Relaxed structures: Fm-3m Au(100) on F-43m Li2AgSb(100)

5 cells of Au(100) on 2 of Li2AgSb(100), with [031] along [001]; the film is strained by +1.3% and +1.3% in the plane and −2.3% along its normal. The learned potential PET-MAD placed the film on the substrate, for up to three pairs of terminations. DFT then relaxed up to 6 Å on each side of the interface, with the rest of the substrate held and the rest of the film rigid, and the same atoms of each slab alone.

The interface (Ag14Au30Li28Sb14), relaxed in r2SCAN+rVV10:
86
Lattice="4.6549 4.6549 0 -4.6549 4.6549 0 0 0 48" pbc="T T F"
Li -2.327 2.336 6.93
Ag -0.003 4.668 7.469
Sb 0.046 2.131 8.228
Sb -0.046 7.2 8.232
Li 2.538 4.491 8.465
Li -2.543 4.822 8.472
Ag -2.326 2.329 9.888
Li 0.003 4.662 10.038
Li -0.001 0.008 10.143
Ag 2.326 2.331 10.091
Li -0.036 2.348 11.635
Li 0.044 6.968 11.635
Sb -2.322 4.635 11.66
Sb 2.32 4.68 11.661
Ag 0 0 13.274
Li -2.327 2.327 13.274
Li 2.327 2.327 13.274
Ag 0 4.655 13.274
Sb 0 2.327 14.92
Li -2.327 4.655 14.92
Li 2.327 4.655 14.92
Sb 0 6.982 14.92
Li 0 0 16.566
Ag -2.327 2.327 16.566
Ag 2.327 2.327 16.566
Li 0 4.655 16.566
Li 0 2.327 18.212
Sb -2.327 4.655 18.212
Sb 2.327 4.655 18.212
Li 0 6.982 18.212
Ag 0 0 19.858
Li -2.327 2.327 19.858
Li 2.327 2.327 19.858
Ag 0 4.655 19.858
Sb 0 2.327 21.503
Li -2.327 4.655 21.503
Li 2.327 4.655 21.503
Sb 0 6.982 21.503
Li 0 0 23.149
Ag -2.327 2.327 23.149
Ag 2.327 2.327 23.149
Li 0 4.655 23.149
Li 0.043 7.013 24.719
Sb -2.342 4.641 24.771
Sb 2.322 4.654 24.79
Li 0 2.352 24.856
Ag -0.003 4.873 26.453
Li -2.138 6.866 26.515
Ag -0.04 9.195 26.47
Li 2.247 7.024 26.574
Sb 0.115 2.404 27.767
Sb -0.015 6.995 28.403
Li 2.133 3.628 29.164
Li -3.734 4.973 29.2
Ag 2.591 6.446 29.245
Li -0.826 4.471 29.266
Au 0.16 2.523 30.879
Au -1.714 6.349 30.903
Au 3.791 4.462 31.086
Au 0.998 5.305 31.111
Au -2.692 3.676 31.177
Au 1.952 3.478 33.038
Au 2.905 6.368 33.048
Au -0.788 4.461 33.074
Au -3.638 5.467 33.067
Au 0.095 7.258 33.059
Au 3.815 4.47 35.044
Au 0.097 2.611 35.089
Au -2.699 3.564 35.053
Au 1.056 5.412 35.054
Au -1.741 6.335 35.065
Au 1.967 3.547 37.062
Au -0.826 4.478 37.062
Au -3.619 5.409 37.062
Au 2.898 6.34 37.062
Au 0.105 7.271 37.062
Au 0.102 2.61 39.084
Au -2.691 3.54 39.084
Au 3.825 4.471 39.084
Au 1.033 5.402 39.084
Au -1.76 6.333 39.084
Au 1.965 3.541 41.07
Au -0.828 4.472 41.07
Au -3.621 5.403 41.07
Au 2.896 6.334 41.07
Au 0.103 7.265 41.07

The strained slab of Fm-3m Au(100) alone (Au30), relaxed in r2SCAN+rVV10:
30
Lattice="4.6549 4.6549 0 -4.6549 4.6549 0 0 0 23.04" pbc="T T F"
Au 0.114 2.623 6.544
Au -2.679 3.555 6.544
Au 3.837 4.483 6.544
Au 1.045 5.415 6.545
Au -1.748 6.348 6.544
Au 1.973 3.553 8.515
Au -0.819 4.485 8.514
Au -3.612 5.416 8.513
Au 2.905 6.346 8.513
Au 0.113 7.277 8.514
Au 0.109 2.623 10.523
Au -2.683 3.555 10.523
Au 3.834 4.486 10.522
Au 1.041 5.417 10.523
Au -1.752 6.348 10.523
Au 1.97 3.554 12.525
Au -0.823 4.485 12.525
Au -3.616 5.416 12.525
Au 2.901 6.347 12.525
Au 0.108 7.278 12.525
Au 0.105 2.617 14.548
Au -2.688 3.548 14.548
Au 3.829 4.479 14.548
Au 1.036 5.41 14.548
Au -1.757 6.341 14.548
Au 1.969 3.548 16.534
Au -0.824 4.479 16.534
Au -3.617 5.41 16.534
Au 2.9 6.341 16.534
Au 0.107 7.272 16.534
